Relaxed structures from a DFT study of Hf on Ge's site at the extrinsic stacking fault on (111) in Ge (Fd-3m)

They can include metastable forms, forms that only their symmetry keeps from distorting, and reference structures, such as a clean host or a free molecule. Many lattices were held, and may come from another functional. Learned potentials proposed many of the starting structures, and made any amorphous part.

A periodic cell with the fault and a point defect at one site (167 Ge and 1 Hf atoms), relaxed in r2SCAN:
168
Lattice="12.0491 -6.9566 0 0 13.9131 0 0 0 22.9983" pbc="T T T"
Ge 10.037 -3.477 2.429
Ge 0 -0.001 2.435
Ge 4.017 0.003 2.441
Ge 8.034 -0.002 2.434
Ge 12.045 0.001 2.43
Ge 2.013 3.475 2.44
Ge 6.022 3.475 2.441
Ge 10.045 3.48 2.429
Ge 4.017 6.956 2.434
Ge 8.037 6.958 2.429
Ge 2.008 10.429 2.429
Ge 6.025 10.428 2.43
Ge 12.044 -4.635 3.244
Ge 6.026 -1.167 3.244
Ge 8.04 2.321 3.244
Ge 2.004 5.8 3.244
Ge 6.031 5.8 3.244
Ge 2.009 12.746 3.244
Ge 8.034 -4.638 3.251
Ge 10.042 -1.16 3.253
Ge 4.017 2.318 3.279
Ge 10.042 5.797 3.253
Ge 0.001 9.275 3.251
Ge 4.017 9.274 3.253
Ge 12.034 -4.634 5.697
Ge 6.028 -1.178 5.697
Ge 10.042 -1.161 5.711
Ge 8.049 2.323 5.697
Ge 1.996 5.807 5.697
Ge 6.038 5.807 5.697
Ge 10.04 5.796 5.711
Ge 0 9.275 5.709
Ge 4.016 9.274 5.711
Ge 8.033 9.274 5.709
Ge 2.005 12.735 5.697
Ge 4.018 2.317 5.75
Ge 4.017 -2.319 6.534
Ge 8.038 -2.324 6.536
Ge 1.974 1.138 6.509
Ge 6.063 1.137 6.51
Ge 10.048 1.157 6.537
Ge 0.002 4.636 6.533
Ge 8.034 4.636 6.534
Ge 12.046 4.633 6.537
Ge 4.018 4.678 6.508
Ge 2.007 8.12 6.536
Ge 6.027 8.121 6.536
Ge 10.037 8.114 6.536
Ge 4.018 -2.316 9.015
Ge 8.059 -2.347 9.016
Ge 1.869 1.077 8.97
Ge 6.164 1.079 8.971
Ge 10.076 1.15 9.017
Ge 0.005 4.635 9.015
Ge 8.032 4.636 9.015
Ge 12.025 4.612 9.017
Ge 4.018 4.797 8.97
Ge 1.998 8.15 9.016
Ge 6.034 8.149 9.017
Ge 10.008 8.107 9.016
Ge 8.033 -4.639 9.849
Ge 11.997 -4.644 9.84
Ge 6.058 -1.204 9.839
Ge 10.047 -1.164 9.84
Hf 4.017 2.318 9.764
Ge 8.087 2.313 9.839
Ge 1.987 5.846 9.839
Ge 6.048 5.845 9.84
Ge 10.037 5.794 9.841
Ge 0.001 9.275 9.849
Ge 4.016 9.281 9.84
Ge 1.977 12.709 9.841
Ge 8.033 -4.637 12.301
Ge 2.008 -1.159 12.299
Ge 6.028 -1.159 12.298
Ge 10.045 -1.162 12.296
Ge 0.001 2.318 12.299
Ge 8.034 2.317 12.298
Ge 2.011 5.797 12.298
Ge 6.024 5.798 12.299
Ge 10.04 5.796 12.297
Ge 0 9.275 12.301
Ge 4.017 9.279 12.296
Ge 4.018 2.318 12.378
Ge 6.024 -3.477 13.121
Ge 10.042 -3.48 13.12
Ge 4.017 -0.014 13.149
Ge 8.036 -0.002 13.119
Ge 1.999 3.484 13.149
Ge 6.036 3.484 13.149
Ge 10.04 3.477 13.121
Ge 0.002 6.955 13.121
Ge 4.016 6.959 13.119
Ge 8.031 6.956 13.121
Ge 12.047 6.955 13.12
Ge 2.007 10.436 13.121
Ge 10.04 -3.478 15.6
Ge 0 -0.001 15.602
Ge 4.017 -0.014 15.623
Ge 8.034 -0.001 15.6
Ge 1.997 3.485 15.623
Ge 6.037 3.485 15.622
Ge 10.042 3.479 15.601
Ge -0.001 6.957 15.601
Ge 4.017 6.957 15.601
Ge 8.034 6.957 15.601
Ge 2.008 10.433 15.601
Ge 6.025 10.433 15.601
Ge 8.034 -4.637 16.423
Ge 12.044 -4.64 16.431
Ge 6.032 -1.164 16.431
Ge 10.042 -1.16 16.423
Ge 4.018 2.319 16.419
Ge 8.041 2.316 16.431
Ge 2.008 5.805 16.43
Ge 6.027 5.805 16.431
Ge 10.042 5.797 16.423
Ge 0.001 9.275 16.423
Ge 4.017 9.276 16.423
Ge 2.004 12.749 16.431
Ge 8.033 -4.638 18.88
Ge 12.047 -4.641 18.886
Ge 6.027 -1.161 18.886
Ge 10.042 -1.161 18.881
Ge 4.016 2.318 18.877
Ge 8.035 2.316 18.886
Ge 2.009 5.799 18.885
Ge 6.024 5.8 18.886
Ge 10.039 5.796 18.881
Ge 0 9.275 18.881
Ge 4.016 9.276 18.881
Ge 2.005 12.752 18.886
Ge 4.017 -2.318 19.7
Ge 8.035 -2.32 19.699
Ge 2.01 1.16 19.699
Ge 6.024 1.16 19.699
Ge 10.043 1.158 19.699
Ge 0.002 4.637 19.699
Ge 4.017 4.636 19.699
Ge 8.032 4.637 19.699
Ge 12.047 4.636 19.7
Ge 2.009 8.118 19.7
Ge 6.025 8.118 19.7
Ge 10.04 8.114 19.7
Ge 10.041 -5.798 22.156
Ge 4.016 -2.318 22.159
Ge 8.033 -2.319 22.156
Ge 2.009 1.159 22.157
Ge 6.024 1.159 22.158
Ge 10.041 1.158 22.156
Ge 0.002 4.636 22.157
Ge 4.017 4.636 22.157
Ge 8.031 4.636 22.158
Ge 2.008 8.115 22.156
Ge 6.024 8.115 22.156
Ge 0 11.594 22.156
Ge 10.041 -3.478 22.971
Ge 0.001 0 22.975
Ge 4.017 0.002 22.979
Ge 8.033 -0.001 22.975
Ge 2.011 3.477 22.979
Ge 6.023 3.477 22.98
Ge 10.042 3.478 22.971
Ge -0.001 6.956 22.972
Ge 4.017 6.956 22.975
Ge 8.034 6.957 22.971
Ge 2.008 10.433 22.972
Ge 6.025 10.433 22.972

A periodic cell with the fault and a point defect at one site (167 Ge and 1 Hf atoms), relaxed in r2SCAN:
168
Lattice="12.0491 -6.9566 0 0 13.9131 0 0 0 22.9983" pbc="T T T"
Ge 6.021 -3.477 2.438
Ge 10.026 -3.47 2.415
Ge 4.017 -0.001 2.429
Ge 8.029 0.001 2.437
Ge 2.008 3.479 2.429
Ge 6.039 3.486 2.414
Ge 10.044 3.48 2.437
Ge 0 6.952 2.438
Ge 4.016 6.952 2.437
Ge 8.036 6.958 2.437
Ge 12.047 6.955 2.43
Ge 2.008 10.417 2.414
Ge 12.031 -4.627 3.219
Ge 4.035 2.329 3.219
Ge 2.009 12.733 3.219
Ge 8.031 -4.636 3.252
Ge 6.023 -1.158 3.259
Ge 10.038 -1.158 3.252
Ge 8.036 2.321 3.251
Ge 2.009 5.794 3.259
Ge 6.029 5.798 3.251
Ge 10.044 5.798 3.259
Ge 0.002 9.272 3.252
Ge 4.016 9.271 3.252
Ge 8.03 -4.636 5.711
Ge 12.023 -4.623 5.669
Ge 6.022 -1.159 5.719
Ge 10.037 -1.16 5.711
Ge 4.037 2.331 5.669
Ge 8.034 2.319 5.711
Ge 2.008 5.795 5.719
Ge 6.027 5.796 5.711
Ge 10.041 5.797 5.719
Ge 0.001 9.272 5.711
Ge 4.016 9.273 5.711
Ge 2.007 12.726 5.669
Ge 2.005 1.159 6.396
Ge 10.037 -5.793 6.536
Ge 8.031 -2.318 6.538
Ge 12.043 -2.318 6.536
Ge 6.026 1.165 6.535
Ge 10.041 1.159 6.534
Ge 4.022 4.637 6.535
Ge 8.034 4.637 6.537
Ge 2.009 8.115 6.537
Ge 6.025 8.115 6.534
Ge 0.003 11.589 6.535
Ge 4.013 11.59 6.535
Ge 8.028 -2.316 9.017
Ge 12.022 -2.285 9.019
Hf 2.009 1.159 8.989
Ge 6.066 1.165 9.018
Ge 10.042 1.16 9.012
Ge 8.036 4.638 9.016
Ge 12.033 4.598 9.018
Ge 4.044 4.671 9.018
Ge 2.011 8.111 9.016
Ge 6.025 8.115 9.012
Ge 9.999 8.121 9.019
Ge 4.031 11.555 9.019
Ge 6.022 -1.159 9.841
Ge 10.02 -1.139 9.844
Ge 8.06 2.326 9.844
Ge 12.045 2.29 9.844
Ge 2.008 5.795 9.84
Ge 6.046 5.816 9.844
Ge 10.041 5.797 9.841
Ge 4.025 9.247 9.844
Ge 8.006 9.285 9.844
Ge 11.939 -4.574 9.89
Ge 4.127 2.383 9.89
Ge 2.007 12.627 9.891
Ge 8.031 -4.637 12.3
Ge 12.019 -4.62 12.332
Ge 6.026 -1.16 12.296
Ge 10.04 -1.157 12.3
Ge 4.046 2.336 12.333
Ge 8.037 2.319 12.3
Ge 2.01 5.799 12.296
Ge 6.029 5.798 12.3
Ge 10.041 5.795 12.296
Ge 0.002 9.272 12.3
Ge 4.018 9.272 12.3
Ge 2.008 12.719 12.332
Ge 4.017 -0.002 13.118
Ge 8.032 0.001 13.12
Ge 2.007 3.48 13.117
Ge 10.044 3.476 13.12
Ge -0.001 6.954 13.121
Ge 4.019 6.954 13.12
Ge 8.034 6.958 13.12
Ge 12.047 6.956 13.117
Ge 6.023 10.434 13.121
Ge 10.018 -3.466 13.153
Ge 6.047 3.489 13.152
Ge 2.009 10.409 13.152
Ge 6.023 -3.479 15.602
Ge 10.03 -3.472 15.624
Ge 0.001 -0.001 15.597
Ge 4.017 -0.001 15.597
Ge 8.032 0.001 15.601
Ge 2.009 3.477 15.596
Ge 6.037 3.484 15.623
Ge 10.044 3.477 15.601
Ge 0 6.953 15.601
Ge 4.019 6.954 15.601
Ge 8.035 6.958 15.601
Ge 2.009 10.421 15.623
Ge 6.024 -1.159 16.42
Ge 10.041 -1.152 16.432
Ge 0 2.32 16.42
Ge 4.02 2.32 16.42
Ge 8.042 2.316 16.431
Ge 12.046 2.313 16.431
Ge 2.011 5.795 16.419
Ge 6.029 5.804 16.431
Ge 10.044 5.797 16.419
Ge 4.023 9.269 16.431
Ge 8.027 9.273 16.432
Ge 2.01 12.751 16.421
Ge 2.009 -1.161 18.878
Ge 6.023 -1.159 18.876
Ge 10.04 -1.157 18.886
Ge 0.001 2.318 18.878
Ge 4.017 2.318 18.878
Ge 8.038 2.316 18.886
Ge 12.047 2.314 18.886
Ge 2.009 5.793 18.875
Ge 6.027 5.8 18.886
Ge 10.044 5.797 18.875
Ge 4.02 9.271 18.886
Ge 8.03 9.273 18.886
Ge 10.042 -5.798 19.695
Ge 4.018 -2.32 19.695
Ge 8.03 -2.317 19.694
Ge 2.01 1.158 19.697
Ge 6.026 1.159 19.695
Ge 10.042 1.158 19.71
Ge 0.001 4.637 19.695
Ge 4.018 4.637 19.695
Ge 8.039 4.639 19.693
Ge 2.01 8.11 19.693
Ge 6.026 8.115 19.71
Ge 0.001 11.593 19.695
Ge 8.026 -2.316 22.15
Ge 8.041 4.641 22.149
Ge 2.009 8.107 22.149
Ge 10.041 -5.797 22.152
Ge 2.008 1.158 22.155
Ge 6.026 1.16 22.152
Ge 10.041 1.158 22.166
Ge -0.001 4.637 22.152
Ge 4.018 4.637 22.152
Ge 6.025 8.115 22.166
Ge 0.001 11.592 22.152
Ge 4.016 11.592 22.152
Ge 6.024 -3.477 22.978
Ge 10.034 -3.474 22.96
Ge 4.019 -0.002 22.97
Ge 8.031 0 22.977
Ge 2.009 3.479 22.97
Ge 6.034 3.482 22.959
Ge 10.044 3.48 22.977
Ge 0.002 6.953 22.977
Ge 4.017 6.953 22.977
Ge 8.037 6.956 22.977
Ge 2.009 10.425 22.959
Ge -0.001 13.911 22.971

A periodic cell with the fault and a point defect at one site (167 Ge and 1 Hf atoms), relaxed in r2SCAN:
168
Lattice="12.0491 -6.9566 0 0 13.9131 0 0 0 22.9983" pbc="T T T"
Ge 6.023 -3.477 2.435
Ge 10.019 -3.465 2.402
Ge 4.017 0 2.433
Ge 8.03 0.001 2.434
Ge 2.007 3.48 2.433
Ge 6.046 3.49 2.402
Ge 10.043 3.478 2.434
Ge 0 6.954 2.434
Ge 4.017 6.954 2.434
Ge 8.035 6.957 2.434
Ge 12.046 6.956 2.434
Ge 2.009 10.411 2.403
Ge 12.02 -4.62 3.215
Ge 4.045 2.336 3.215
Ge 2.008 12.721 3.216
Ge 8.031 -4.637 3.251
Ge 6.024 -1.159 3.256
Ge 10.039 -1.157 3.25
Ge 8.036 2.32 3.251
Ge 2.009 5.798 3.256
Ge 6.028 5.799 3.251
Ge 10.041 5.796 3.256
Ge 0.001 9.273 3.251
Ge 4.018 9.272 3.251
Ge 11.939 -4.574 5.662
Ge 6.022 -1.159 5.716
Ge 10.02 -1.138 5.711
Ge 8.059 2.325 5.711
Ge 12.045 2.292 5.711
Ge 4.125 2.383 5.662
Ge 2.008 5.795 5.715
Ge 6.046 5.816 5.711
Ge 10.042 5.797 5.715
Ge 4.025 9.249 5.711
Ge 8.006 9.284 5.711
Ge 2.007 12.63 5.662
Ge 8.029 -2.315 6.538
Ge 12.023 -2.285 6.535
Ge 6.065 1.166 6.537
Ge 10.042 1.161 6.545
Ge 8.036 4.638 6.539
Ge 12.034 4.6 6.537
Ge 4.043 4.671 6.537
Ge 2.01 8.112 6.539
Ge 6.025 8.115 6.544
Ge 10 8.121 6.536
Ge 4.031 11.556 6.537
Hf 2.007 1.162 6.567
Ge 10.038 -5.793 9.02
Ge 8.031 -2.318 9.017
Ge 12.044 -2.319 9.019
Ge 6.026 1.164 9.021
Ge 10.042 1.159 9.023
Ge 4.022 4.637 9.021
Ge 8.034 4.637 9.018
Ge 2.009 8.115 9.018
Ge 6.024 8.115 9.023
Ge 0.003 11.589 9.021
Ge 4.013 11.59 9.02
Ge 2.006 1.159 9.159
Ge 8.03 -4.636 9.844
Ge 6.022 -1.159 9.837
Ge 10.036 -1.161 9.844
Ge 8.033 2.319 9.845
Ge 2.007 5.795 9.836
Ge 6.027 5.795 9.844
Ge 10.041 5.797 9.836
Ge 0.001 9.272 9.844
Ge 4.015 9.273 9.845
Ge 12.024 -4.624 9.885
Ge 4.038 2.331 9.886
Ge 2.007 12.727 9.886
Ge 8.031 -4.636 12.299
Ge 12.032 -4.627 12.33
Ge 6.025 -1.159 12.294
Ge 10.039 -1.159 12.299
Ge 4.036 2.329 12.331
Ge 8.036 2.321 12.3
Ge 2.009 5.795 12.293
Ge 6.029 5.797 12.299
Ge 10.044 5.798 12.294
Ge 0.002 9.272 12.299
Ge 4.016 9.272 12.3
Ge 2.01 12.732 12.331
Ge 10.026 -3.47 13.14
Ge 0 -0.001 13.122
Ge 4.018 -0.002 13.123
Ge 8.031 0.002 13.118
Ge 2.008 3.479 13.122
Ge 6.04 3.486 13.14
Ge 10.044 3.479 13.117
Ge -0.001 6.953 13.118
Ge 4.017 6.953 13.117
Ge 8.035 6.958 13.117
Ge 2.009 10.417 13.141
Ge 6.022 10.435 13.118
Ge 10.035 -3.475 15.614
Ge 0.001 -0.002 15.6
Ge 4.019 -0.002 15.6
Ge 8.033 0.001 15.598
Ge 2.01 3.478 15.6
Ge 6.033 3.482 15.614
Ge 10.044 3.478 15.597
Ge 0 6.954 15.598
Ge 4.018 6.953 15.597
Ge 8.035 6.957 15.598
Ge 2.009 10.425 15.615
Ge 6.023 10.434 15.598
Ge 2.01 -1.162 16.421
Ge 6.026 -1.16 16.419
Ge 10.041 -1.155 16.425
Ge 0.001 2.319 16.421
Ge 4.02 2.319 16.421
Ge 8.04 2.318 16.425
Ge 12.047 2.314 16.425
Ge 2.01 5.796 16.418
Ge 6.028 5.802 16.425
Ge 10.043 5.797 16.418
Ge 4.021 9.27 16.425
Ge 8.029 9.274 16.425
Ge 2.01 -1.16 18.878
Ge 6.023 -1.159 18.873
Ge 10.041 -1.158 18.881
Ge 0.001 2.318 18.878
Ge 4.017 2.317 18.878
Ge 8.037 2.318 18.881
Ge 2.009 5.793 18.872
Ge 6.027 5.799 18.881
Ge 10.045 5.798 18.872
Ge -0.001 9.272 18.881
Ge 4.019 9.272 18.881
Ge 8.03 9.274 18.881
Ge 10.042 -5.798 19.693
Ge 4.018 -2.32 19.693
Ge 8.029 -2.316 19.689
Ge 2.01 1.159 19.697
Ge 6.027 1.159 19.693
Ge 10.043 1.159 19.702
Ge 0.001 4.637 19.693
Ge 4.018 4.637 19.693
Ge 8.04 4.64 19.688
Ge 2.01 8.109 19.688
Ge 6.026 8.115 19.702
Ge 0.001 11.593 19.693
Ge 8.023 -2.314 22.143
Ge 4.018 4.637 22.15
Ge 8.043 4.643 22.142
Ge 2.009 8.104 22.143
Ge 10.041 -5.797 22.15
Ge 4.017 -2.32 22.15
Ge 2.008 1.159 22.156
Ge 6.025 1.16 22.15
Ge 10.042 1.159 22.159
Ge 0 4.637 22.15
Ge 6.025 8.115 22.159
Ge 0.001 11.594 22.15
Ge 6.023 -3.478 22.974
Ge 10.031 -3.472 22.95
Ge 0 -0.001 22.974
Ge 4.018 0 22.973
Ge 8.032 0.001 22.973
Ge 2.009 3.479 22.973
Ge 6.037 3.485 22.95
Ge 10.045 3.479 22.973
Ge 0.001 6.954 22.974
Ge 4.017 6.954 22.973
Ge 8.036 6.958 22.973
Ge 2.009 10.422 22.951

A periodic cell with the fault and a point defect at one site (167 Ge and 1 Hf atoms), relaxed in r2SCAN:
168
Lattice="12.0491 -6.9566 0 0 13.9131 0 0 0 22.9983" pbc="T T T"
Ge 6.024 -3.477 2.432
Ge 10.042 -3.479 2.431
Ge 4.017 -0.014 2.403
Ge 8.036 -0.002 2.436
Ge 1.997 3.485 2.404
Ge 6.037 3.485 2.403
Ge 10.04 3.478 2.432
Ge 0.001 6.955 2.432
Ge 4.017 6.959 2.436
Ge 8.032 6.954 2.431
Ge 12.047 6.955 2.436
Ge 2.009 10.435 2.431
Ge 8.034 -4.638 3.246
Ge 4.018 2.319 3.162
Ge 0.001 9.276 3.246
Ge 2.008 -1.16 3.251
Ge 6.027 -1.159 3.252
Ge 10.044 -1.161 3.255
Ge 0 2.318 3.252
Ge 8.034 2.318 3.252
Ge 2.01 5.799 3.252
Ge 6.025 5.798 3.252
Ge 10.04 5.796 3.255
Ge 4.017 9.278 3.255
Ge 8.033 -4.638 5.703
Ge 11.997 -4.643 5.714
Ge 6.057 -1.203 5.715
Ge 10.047 -1.163 5.715
Ge 8.086 2.314 5.715
Ge 1.987 5.846 5.715
Ge 6.047 5.844 5.715
Ge 10.038 5.795 5.714
Ge 0 9.276 5.703
Ge 4.017 9.281 5.715
Ge 1.978 12.711 5.714
Hf 4.017 2.319 5.783
Ge 4.018 -2.315 6.541
Ge 8.058 -2.345 6.539
Ge 10.075 1.151 6.539
Ge 0.004 4.636 6.541
Ge 8.032 4.637 6.541
Ge 12.026 4.613 6.539
Ge 6.035 8.149 6.538
Ge 10.008 8.108 6.539
Ge 1.998 8.15 6.539
Ge 1.871 1.08 6.585
Ge 6.162 1.08 6.586
Ge 4.017 4.796 6.587
Ge 4.016 -2.319 9.021
Ge 8.037 -2.323 9.019
Ge 1.973 1.139 9.046
Ge 6.061 1.138 9.047
Ge 10.047 1.158 9.019
Ge 0 4.637 9.022
Ge 8.033 4.638 9.022
Ge 12.046 4.634 9.019
Ge 4.017 4.679 9.047
Ge 2.007 8.122 9.019
Ge 6.027 8.121 9.019
Ge 10.036 8.114 9.019
Ge 8.032 -4.638 9.846
Ge 10.041 -1.16 9.843
Ge 4.016 2.318 9.805
Ge 10.04 5.796 9.843
Ge -0.001 9.275 9.846
Ge 4.016 9.275 9.843
Ge 12.033 -4.633 9.858
Ge 6.027 -1.177 9.858
Ge 8.048 2.324 9.858
Ge 1.995 5.807 9.858
Ge 6.037 5.807 9.858
Ge 2.005 12.737 9.858
Ge 8.034 -4.637 12.3
Ge 12.043 -4.633 12.307
Ge 6.026 -1.167 12.307
Ge 10.041 -1.158 12.298
Ge 4.017 2.319 12.271
Ge 8.04 2.323 12.307
Ge 2.003 5.802 12.307
Ge 6.033 5.802 12.307
Ge 10.043 5.798 12.298
Ge 0.001 9.276 12.3
Ge 4.018 9.275 12.298
Ge 2.009 12.746 12.307
Ge 10.036 -3.475 13.125
Ge 0.001 0 13.118
Ge 4.017 0.004 13.113
Ge 8.033 0 13.117
Ge 12.044 0.003 13.126
Ge 2.012 3.476 13.113
Ge 6.021 3.476 13.113
Ge 10.046 3.482 13.125
Ge 4.017 6.956 13.117
Ge 8.039 6.959 13.126
Ge 2.009 10.428 13.125
Ge 6.024 10.429 13.126
Ge 10.038 -3.476 15.603
Ge 0.002 0.001 15.596
Ge 4.016 0.002 15.594
Ge 8.032 0.001 15.595
Ge 12.046 0.001 15.603
Ge 2.01 3.477 15.594
Ge 6.023 3.477 15.595
Ge 10.044 3.48 15.602
Ge 4.017 6.955 15.595
Ge 8.036 6.958 15.603
Ge 2.009 10.431 15.602
Ge 6.024 10.432 15.603
Ge 8.033 -4.637 16.425
Ge 2.01 -1.159 16.417
Ge 6.025 -1.159 16.417
Ge 10.038 -1.157 16.42
Ge 0.001 2.32 16.417
Ge 4.017 2.319 16.42
Ge 8.033 2.32 16.417
Ge 2.009 5.797 16.417
Ge 6.026 5.797 16.417
Ge 10.046 5.8 16.42
Ge 0.001 9.276 16.425
Ge 4.017 9.271 16.42
Ge 8.033 -4.638 18.881
Ge 2.009 -1.16 18.874
Ge 6.024 -1.16 18.874
Ge 10.036 -1.157 18.874
Ge 0 2.319 18.874
Ge 4.016 2.319 18.878
Ge 8.033 2.319 18.874
Ge 2.008 5.797 18.874
Ge 6.025 5.797 18.874
Ge 10.046 5.8 18.874
Ge 0 9.275 18.881
Ge 4.016 9.269 18.874
Ge 10.043 -5.796 19.695
Ge 8.032 -2.318 19.695
Ge 12.045 -2.316 19.683
Ge 2.008 1.159 19.694
Ge 6.026 1.159 19.694
Ge 10.04 1.16 19.695
Ge 4.017 4.639 19.694
Ge 8.039 4.641 19.683
Ge 2.009 8.114 19.695
Ge 6.025 8.115 19.695
Ge 0.002 11.595 19.695
Ge 4.017 11.588 19.683
Ge 12.039 -2.313 22.138
Ge 8.043 4.643 22.137
Ge 4.017 11.582 22.138
Ge 10.043 -5.796 22.154
Ge 8.031 -2.318 22.154
Ge 2.007 1.158 22.152
Ge 6.026 1.158 22.152
Ge 10.04 1.16 22.154
Ge 4.017 4.639 22.152
Ge 2.008 8.114 22.154
Ge 6.025 8.114 22.154
Ge 0.002 11.595 22.154
Ge 4.017 -0.016 22.95
Ge 1.995 3.487 22.95
Ge 6.04 3.487 22.949
Ge 10.041 -3.477 22.97
Ge 0 0 22.975
Ge 8.034 0 22.975
Ge 10.043 3.48 22.97
Ge -0.001 6.957 22.971
Ge 4.017 6.957 22.975
Ge 8.036 6.957 22.97
Ge 2.01 10.433 22.97
Ge 6.025 10.433 22.971

A periodic cell with the fault and a point defect at one site (167 Ge and 1 Hf atoms), relaxed in r2SCAN:
168
Lattice="12.0491 -6.9566 0 0 13.9131 0 0 0 22.9983" pbc="T T T"
Ge 6.03 -3.482 2.436
Ge 10.024 -3.436 2.44
Hf 0.002 0 2.444
Ge 4.062 -0.005 2.44
Ge 8.033 0 2.432
Ge 10.014 3.441 2.439
Ge 2.027 3.52 2.44
Ge 6.021 3.476 2.436
Ge 0 6.962 2.436
Ge 4.017 6.956 2.432
Ge 7.989 6.951 2.439
Ge 2.037 10.397 2.44
Ge 8.036 -4.639 3.259
Ge 2.128 -1.229 3.306
Ge 6.054 -1.169 3.258
Ge 10.033 -1.13 3.258
Ge 4.017 2.318 3.26
Ge 8.012 2.298 3.259
Ge 0.001 2.457 3.307
Ge 9.923 5.728 3.306
Ge 2.015 5.826 3.258
Ge 5.997 5.789 3.258
Ge 0.001 9.277 3.259
Ge 4.039 9.253 3.259
Ge 8.031 -4.637 5.718
Ge 6.028 -1.161 5.719
Ge 10.041 -1.157 5.719
Ge 4.018 2.319 5.718
Ge 8.03 2.317 5.719
Ge 2.009 5.8 5.719
Ge 6.022 5.795 5.719
Ge 0 9.273 5.718
Ge 4.019 9.273 5.719
Ge 2.038 -1.177 5.751
Ge 0 2.353 5.751
Ge 10.011 5.78 5.751
Ge 10.04 -5.796 6.538
Ge 8.036 -2.318 6.542
Ge 2.011 1.16 6.538
Ge 6.025 1.157 6.541
Ge 10.04 1.161 6.541
Ge 4.015 4.639 6.541
Ge 2.011 8.117 6.541
Ge 6.026 8.114 6.542
Ge 0.001 11.592 6.538
Ge 4.039 -2.331 6.572
Ge 8.012 4.625 6.573
Ge 0.001 4.663 6.572
Ge 10.041 -5.797 9.018
Ge 4.028 -2.326 9.043
Ge 8.035 -2.319 9.022
Ge 2.009 1.16 9.018
Ge 6.024 1.157 9.022
Ge 10.041 1.161 9.022
Ge 4.015 4.637 9.022
Ge 8.021 4.63 9.043
Ge 0 4.651 9.043
Ge 2.009 8.118 9.022
Ge 6.027 8.114 9.022
Ge 0 11.593 9.018
Ge 8.033 -4.639 9.843
Ge 2.01 -1.161 9.84
Ge 6.031 -1.158 9.85
Ge 10.035 -1.155 9.85
Ge -0.001 2.321 9.84
Ge 4.015 2.318 9.843
Ge 10.038 5.795 9.84
Ge 0 9.276 9.843
Ge 4.018 9.268 9.85
Ge 8.03 2.311 9.85
Ge 2.013 5.802 9.85
Ge 6.017 5.799 9.85
Ge 8.033 -4.637 12.296
Ge 2.009 -1.159 12.294
Ge 6.029 -1.156 12.3
Ge 10.038 -1.158 12.3
Ge 0.001 2.319 12.294
Ge 4.019 2.32 12.296
Ge 8.035 2.315 12.3
Ge 2.014 5.799 12.3
Ge 6.023 5.8 12.3
Ge 10.043 5.798 12.294
Ge 0.001 9.275 12.296
Ge 4.017 9.272 12.3
Ge 6.023 -3.477 13.114
Ge 10.042 -3.478 13.115
Ge 0 0 13.116
Ge 4.017 0 13.115
Ge 8.033 0 13.127
Ge 2.009 3.478 13.115
Ge 6.028 3.48 13.114
Ge 10.041 3.478 13.115
Ge 0.001 6.954 13.114
Ge 4.017 6.957 13.127
Ge 8.033 6.956 13.115
Ge 2.009 10.435 13.115
Ge 6.02 -3.475 15.59
Ge 10.041 -3.478 15.594
Ge 0.001 0 15.596
Ge 4.018 0 15.594
Ge 8.033 0 15.603
Ge 2.01 3.478 15.594
Ge 6.031 3.481 15.59
Ge 10.042 3.477 15.594
Ge 0.001 6.95 15.59
Ge 4.017 6.956 15.603
Ge 8.033 6.957 15.594
Ge 2.009 10.434 15.594
Ge 8.027 -4.633 16.405
Ge 2.011 -1.16 16.416
Ge 6.025 -1.159 16.419
Ge 10.043 -1.161 16.419
Ge 0.001 2.32 16.416
Ge 4.025 2.323 16.405
Ge 8.035 2.32 16.419
Ge 2.009 5.796 16.419
Ge 6.027 5.798 16.419
Ge 10.041 5.797 16.416
Ge 0.001 9.267 16.405
Ge 4.017 9.277 16.419
Ge 8.019 -4.63 18.856
Ge 2.011 -1.161 18.873
Ge 6.024 -1.159 18.877
Ge 10.041 -1.162 18.876
Ge 0.001 2.321 18.873
Ge 4.031 2.326 18.856
Ge 8.035 2.319 18.877
Ge 2.009 5.794 18.877
Ge 6.027 5.798 18.876
Ge 10.04 5.795 18.873
Ge 0.001 9.259 18.856
Ge 4.015 9.276 18.877
Ge 10.024 -5.787 19.663
Ge 4.018 -2.319 19.696
Ge 8.032 -2.318 19.692
Ge 2.028 1.17 19.662
Ge 6.028 1.161 19.692
Ge 10.043 1.157 19.692
Ge 0.001 4.638 19.696
Ge 4.02 4.638 19.692
Ge 8.034 4.637 19.696
Ge 2.009 8.113 19.692
Ge 6.024 8.117 19.692
Ge 0.001 11.573 19.663
Ge 10.023 -5.787 22.112
Ge 2.027 1.169 22.111
Ge 0.001 11.571 22.112
Ge 4.019 -2.321 22.155
Ge 8.034 -2.321 22.152
Ge 6.023 1.159 22.153
Ge 10.042 1.16 22.152
Ge 0.001 4.639 22.155
Ge 4.016 4.635 22.152
Ge 8.032 4.636 22.154
Ge 2.008 8.117 22.153
Ge 6.026 8.115 22.152
Ge 0.001 -0.001 22.835
Ge 6.028 -3.48 22.975
Ge 10.043 -3.477 22.974
Ge 4.018 -0.002 22.973
Ge 8.034 0 22.97
Ge 2.008 3.479 22.973
Ge 6.024 3.477 22.974
Ge 10.04 3.478 22.973
Ge 0.001 6.958 22.975
Ge 4.017 6.956 22.97
Ge 8.033 6.955 22.973
Ge 2.011 10.435 22.974
